Relaxed structures from a DFT study of these cases:
- Mg in place of one Si atom in the top plane of the Si-terminated TaSi2(10-12) surface
- Mg in place of one Si atom 0.4 Å below the Si-terminated TaSi2(10-12) surface
- Mg in place of one Si atom 1.9 Å below the Si-terminated TaSi2(10-12) surface
- Mg in place of one Si atom 4.2 Å below the Si-terminated TaSi2(10-12) surface

They can include metastable forms, forms that only their symmetry keeps from distorting, and reference structures, such as a clean host or a free molecule. Many lattices were held, and may come from another functional. Learned potentials proposed many of the starting structures, and made any amorphous part.

A slab (1 Mg, 51 Si and 24 Ta atoms), relaxed in rev-vdW-DF2 with the first 24 atoms held:
76
Lattice="9.6002 0 0 0 10.607 0 0 0 23.9" pbc="T T F"
Si 1.147 6.573 5.538
Si 5.947 6.573 5.538
Si 3.547 10.157 5.5
Si 8.347 10.157 5.5
Si 2.4 2.47 5.988
Si 7.2 2.47 5.988
Si 3.654 5.536 6.361
Si 8.454 5.536 6.361
Ta 1.2 9.047 6.38
Ta 6 9.047 6.38
Ta 0 1.433 6.81
Ta 4.8 1.433 6.81
Ta 1.2 4.425 7.24
Ta 6 4.425 7.24
Si 3.654 7.937 7.259
Si 8.454 7.937 7.259
Si 2.4 0.395 7.632
Si 7.2 0.395 7.632
Si 3.547 3.315 8.12
Si 8.347 3.315 8.12
Si 1.147 6.899 8.082
Si 5.947 6.899 8.082
Si 0 9.819 8.569
Si 4.8 9.819 8.569
Si 1.251 2.262 8.929
Si 6.053 2.264 8.928
Ta 3.583 5.787 8.979
Ta 8.387 5.787 8.973
Ta 2.387 8.767 9.408
Ta 7.188 8.767 9.411
Ta 3.6 1.163 9.82
Ta 8.4 1.165 9.832
Si 1.237 4.668 9.828
Si 6.039 4.669 9.826
Si 4.789 7.744 10.218
Si 9.589 7.746 10.221
Si 1.135 0.048 10.719
Si 5.94 0.052 10.717
Si 3.544 3.65 10.707
Si 8.352 3.653 10.69
Si 2.379 6.558 11.17
Si 7.184 6.568 11.159
Ta 1.206 2.534 11.542
Ta 6.004 2.537 11.541
Si 3.644 9.637 11.544
Si 8.446 9.647 11.55
Ta 0.002 5.553 11.988
Ta 4.794 5.566 11.978
Si 3.674 1.43 12.41
Si 8.474 1.459 12.444
Ta 1.176 8.509 12.416
Ta 5.974 8.517 12.408
Si 2.365 4.489 12.845
Si 7.181 4.506 12.771
Si 1.146 0.353 13.347
Si 5.963 0.366 13.347
Si 3.521 7.422 13.281
Si 8.333 7.429 13.271
Si 0.013 3.318 13.804
Si 4.811 3.276 13.794
Ta 3.566 9.894 14.112
Ta 8.356 9.895 14.126
Si 5.993 6.444 14.313
Si 1.176 6.359 14.366
Ta 2.43 2.243 14.469
Ta 7.208 2.315 14.502
Ta 3.649 5.268 14.911
Ta 8.327 5.283 14.891
Si 1.195 8.891 15.04
Si 5.984 8.931 15.049
Si 0.077 1.318 15.359
Si 4.875 1.29 15.355
Si 5.972 4.346 15.718
Si 3.887 7.695 15.685
Si 8.623 7.701 15.674
Mg 1.144 4.122 16.281

A slab (1 Mg, 51 Si and 24 Ta atoms), relaxed in rev-vdW-DF2 with the first 24 atoms held:
76
Lattice="9.6002 0 0 0 10.607 0 0 0 23.9" pbc="T T F"
Si 1.147 6.573 5.538
Si 5.947 6.573 5.538
Si 3.547 10.157 5.5
Si 8.347 10.157 5.5
Si 2.4 2.47 5.988
Si 7.2 2.47 5.988
Si 3.654 5.536 6.361
Si 8.454 5.536 6.361
Ta 1.2 9.047 6.38
Ta 6 9.047 6.38
Ta 0 1.433 6.81
Ta 4.8 1.433 6.81
Ta 1.2 4.425 7.24
Ta 6 4.425 7.24
Si 3.654 7.937 7.259
Si 8.454 7.937 7.259
Si 2.4 0.395 7.632
Si 7.2 0.395 7.632
Si 3.547 3.315 8.12
Si 8.347 3.315 8.12
Si 1.147 6.899 8.082
Si 5.947 6.899 8.082
Si 0 9.819 8.569
Si 4.8 9.819 8.569
Si 1.249 2.26 8.933
Si 6.051 2.26 8.929
Ta 3.586 5.788 8.978
Ta 8.387 5.786 8.971
Ta 2.387 8.767 9.409
Ta 7.188 8.771 9.407
Ta 3.595 1.16 9.817
Ta 8.4 1.164 9.843
Si 1.24 4.662 9.83
Si 6.045 4.668 9.825
Si 9.587 7.749 10.216
Si 4.79 7.75 10.213
Si 1.14 0.05 10.741
Si 5.931 0.05 10.719
Si 3.546 3.651 10.69
Si 8.349 3.653 10.694
Si 2.375 6.575 11.155
Si 7.187 6.57 11.152
Ta 1.213 2.537 11.548
Ta 6.014 2.535 11.547
Si 3.639 9.635 11.549
Si 8.444 9.627 11.551
Ta 0.001 5.555 11.989
Ta 4.8 5.572 11.965
Si 3.655 1.422 12.397
Ta 1.175 8.521 12.403
Ta 5.98 8.515 12.408
Si 8.468 1.412 12.467
Si 2.379 4.528 12.782
Si 7.174 4.526 12.778
Si 3.517 7.419 13.272
Si 8.334 7.406 13.274
Si 5.935 0.35 13.353
Si 1.12 0.357 13.483
Si 4.781 3.3 13.765
Si 9.596 3.278 13.759
Ta 3.544 9.887 14.123
Ta 8.309 9.855 14.107
Si 1.175 6.406 14.337
Si 5.973 6.421 14.295
Ta 2.458 2.34 14.439
Ta 7.128 2.337 14.441
Ta 8.386 5.216 14.938
Ta 3.586 5.264 14.916
Si 1.154 8.906 15.035
Si 5.975 8.88 15.049
Si 4.833 1.32 15.33
Si 1.163 4.208 15.73
Si 5.934 4.351 15.709
Si 3.851 7.693 15.679
Si 8.579 7.674 15.675
Mg 9.582 1.39 15.871

A slab (1 Mg, 51 Si and 24 Ta atoms), relaxed in rev-vdW-DF2 with the first 24 atoms held:
76
Lattice="9.6002 0 0 0 10.607 0 0 0 23.9" pbc="T T F"
Si 1.147 6.573 5.538
Si 5.947 6.573 5.538
Si 3.547 10.157 5.5
Si 8.347 10.157 5.5
Si 2.4 2.47 5.988
Si 7.2 2.47 5.988
Si 3.654 5.536 6.361
Si 8.454 5.536 6.361
Ta 1.2 9.047 6.38
Ta 6 9.047 6.38
Ta 0 1.433 6.81
Ta 4.8 1.433 6.81
Ta 1.2 4.425 7.24
Ta 6 4.425 7.24
Si 3.654 7.937 7.259
Si 8.454 7.937 7.259
Si 2.4 0.395 7.632
Si 7.2 0.395 7.632
Si 3.547 3.315 8.12
Si 8.347 3.315 8.12
Si 1.147 6.899 8.082
Si 5.947 6.899 8.082
Si 0 9.819 8.569
Si 4.8 9.819 8.569
Si 1.252 2.26 8.909
Si 6.051 2.267 8.937
Ta 3.599 5.785 8.975
Ta 8.389 5.783 8.983
Ta 2.39 8.767 9.409
Ta 7.186 8.773 9.409
Ta 3.589 1.163 9.831
Ta 8.393 1.157 9.822
Si 1.248 4.668 9.825
Si 6.051 4.667 9.838
Si 4.791 7.747 10.22
Si 9.584 7.751 10.216
Si 1.119 0.03 10.719
Si 5.926 0.051 10.722
Si 8.382 3.638 10.736
Si 3.551 3.659 10.7
Si 2.394 6.569 11.164
Si 7.174 6.566 11.173
Ta 1.242 2.491 11.47
Si 3.642 9.64 11.549
Ta 6 2.547 11.555
Si 8.435 9.643 11.565
Ta -0.001 5.637 11.93
Ta 4.802 5.557 11.986
Si 3.657 1.441 12.44
Si 8.432 1.428 12.426
Ta 1.169 8.515 12.422
Ta 5.961 8.512 12.42
Si 2.329 4.482 12.805
Si 7.229 4.498 12.864
Si 5.946 0.349 13.347
Si 1.156 0.41 13.341
Si 3.507 7.404 13.297
Si 8.298 7.409 13.32
Mg 9.598 3.346 13.74
Si 4.8 3.291 13.798
Ta 3.546 9.875 14.119
Ta 8.345 9.888 14.137
Si 1.141 6.402 14.305
Si 5.973 6.431 14.331
Ta 7.137 2.254 14.544
Ta 2.452 2.292 14.566
Ta 3.579 5.251 14.939
Ta 8.36 5.336 15.056
Si 1.189 8.948 15.054
Si 5.977 8.916 15.061
Si 0.084 1.226 15.367
Si 4.824 1.275 15.351
Si 5.94 4.35 15.73
Si 3.87 7.69 15.694
Si 8.682 7.747 15.722
Si 1.179 4.429 15.809

A slab (1 Mg, 51 Si and 24 Ta atoms), relaxed in rev-vdW-DF2 with the first 24 atoms held:
76
Lattice="9.6002 0 0 0 10.607 0 0 0 23.9" pbc="T T F"
Si 1.147 6.573 5.538
Si 5.947 6.573 5.538
Si 3.547 10.157 5.5
Si 8.347 10.157 5.5
Si 2.4 2.47 5.988
Si 7.2 2.47 5.988
Si 3.654 5.536 6.361
Si 8.454 5.536 6.361
Ta 1.2 9.047 6.38
Ta 6 9.047 6.38
Ta 0 1.433 6.81
Ta 4.8 1.433 6.81
Ta 1.2 4.425 7.24
Ta 6 4.425 7.24
Si 3.654 7.937 7.259
Si 8.454 7.937 7.259
Si 2.4 0.395 7.632
Si 7.2 0.395 7.632
Si 3.547 3.315 8.12
Si 8.347 3.315 8.12
Si 1.147 6.899 8.082
Si 5.947 6.899 8.082
Si 0 9.819 8.569
Si 4.8 9.819 8.569
Si 1.252 2.262 8.938
Si 6.047 2.268 8.938
Ta 3.589 5.783 8.97
Ta 8.391 5.784 8.97
Ta 7.159 8.754 9.318
Ta 2.395 8.778 9.394
Ta 3.597 1.161 9.831
Ta 8.394 1.216 9.81
Si 1.24 4.668 9.834
Si 6.057 4.679 9.836
Si 0 7.753 10.213
Si 4.791 7.753 10.213
Si 5.981 0.028 10.728
Si 1.134 0.054 10.724
Si 3.558 3.656 10.701
Si 8.353 3.673 10.712
Si 2.385 6.56 11.135
Si 7.201 6.641 11.15
Si 3.645 9.649 11.539
Ta 1.223 2.547 11.562
Ta 6.012 2.54 11.554
Mg 8.397 9.624 11.616
Ta 0.002 5.582 11.993
Ta 4.813 5.574 11.982
Si 3.667 1.438 12.431
Ta 1.244 8.48 12.43
Si 8.458 1.47 12.452
Ta 5.881 8.476 12.475
Si 2.382 4.523 12.791
Si 7.179 4.53 12.794
Si 3.501 7.396 13.296
Si 8.333 7.49 13.297
Si 1.126 0.328 13.365
Si 6.03 0.333 13.35
Si 4.8 3.288 13.799
Si 9.594 3.287 13.801
Ta 3.554 9.875 14.11
Si 1.177 6.436 14.33
Si 5.987 6.432 14.33
Ta 8.357 9.913 14.356
Ta 2.392 2.312 14.478
Ta 7.185 2.339 14.513
Ta 3.595 5.251 14.928
Ta 8.401 5.261 14.928
Si 1.215 8.886 15.076
Si 5.957 8.924 15.121
Si 4.86 1.251 15.307
Si 0.067 1.316 15.372
Si 1.181 4.353 15.711
Si 5.965 4.362 15.72
Si 3.884 7.692 15.698
Si 8.626 7.667 15.726
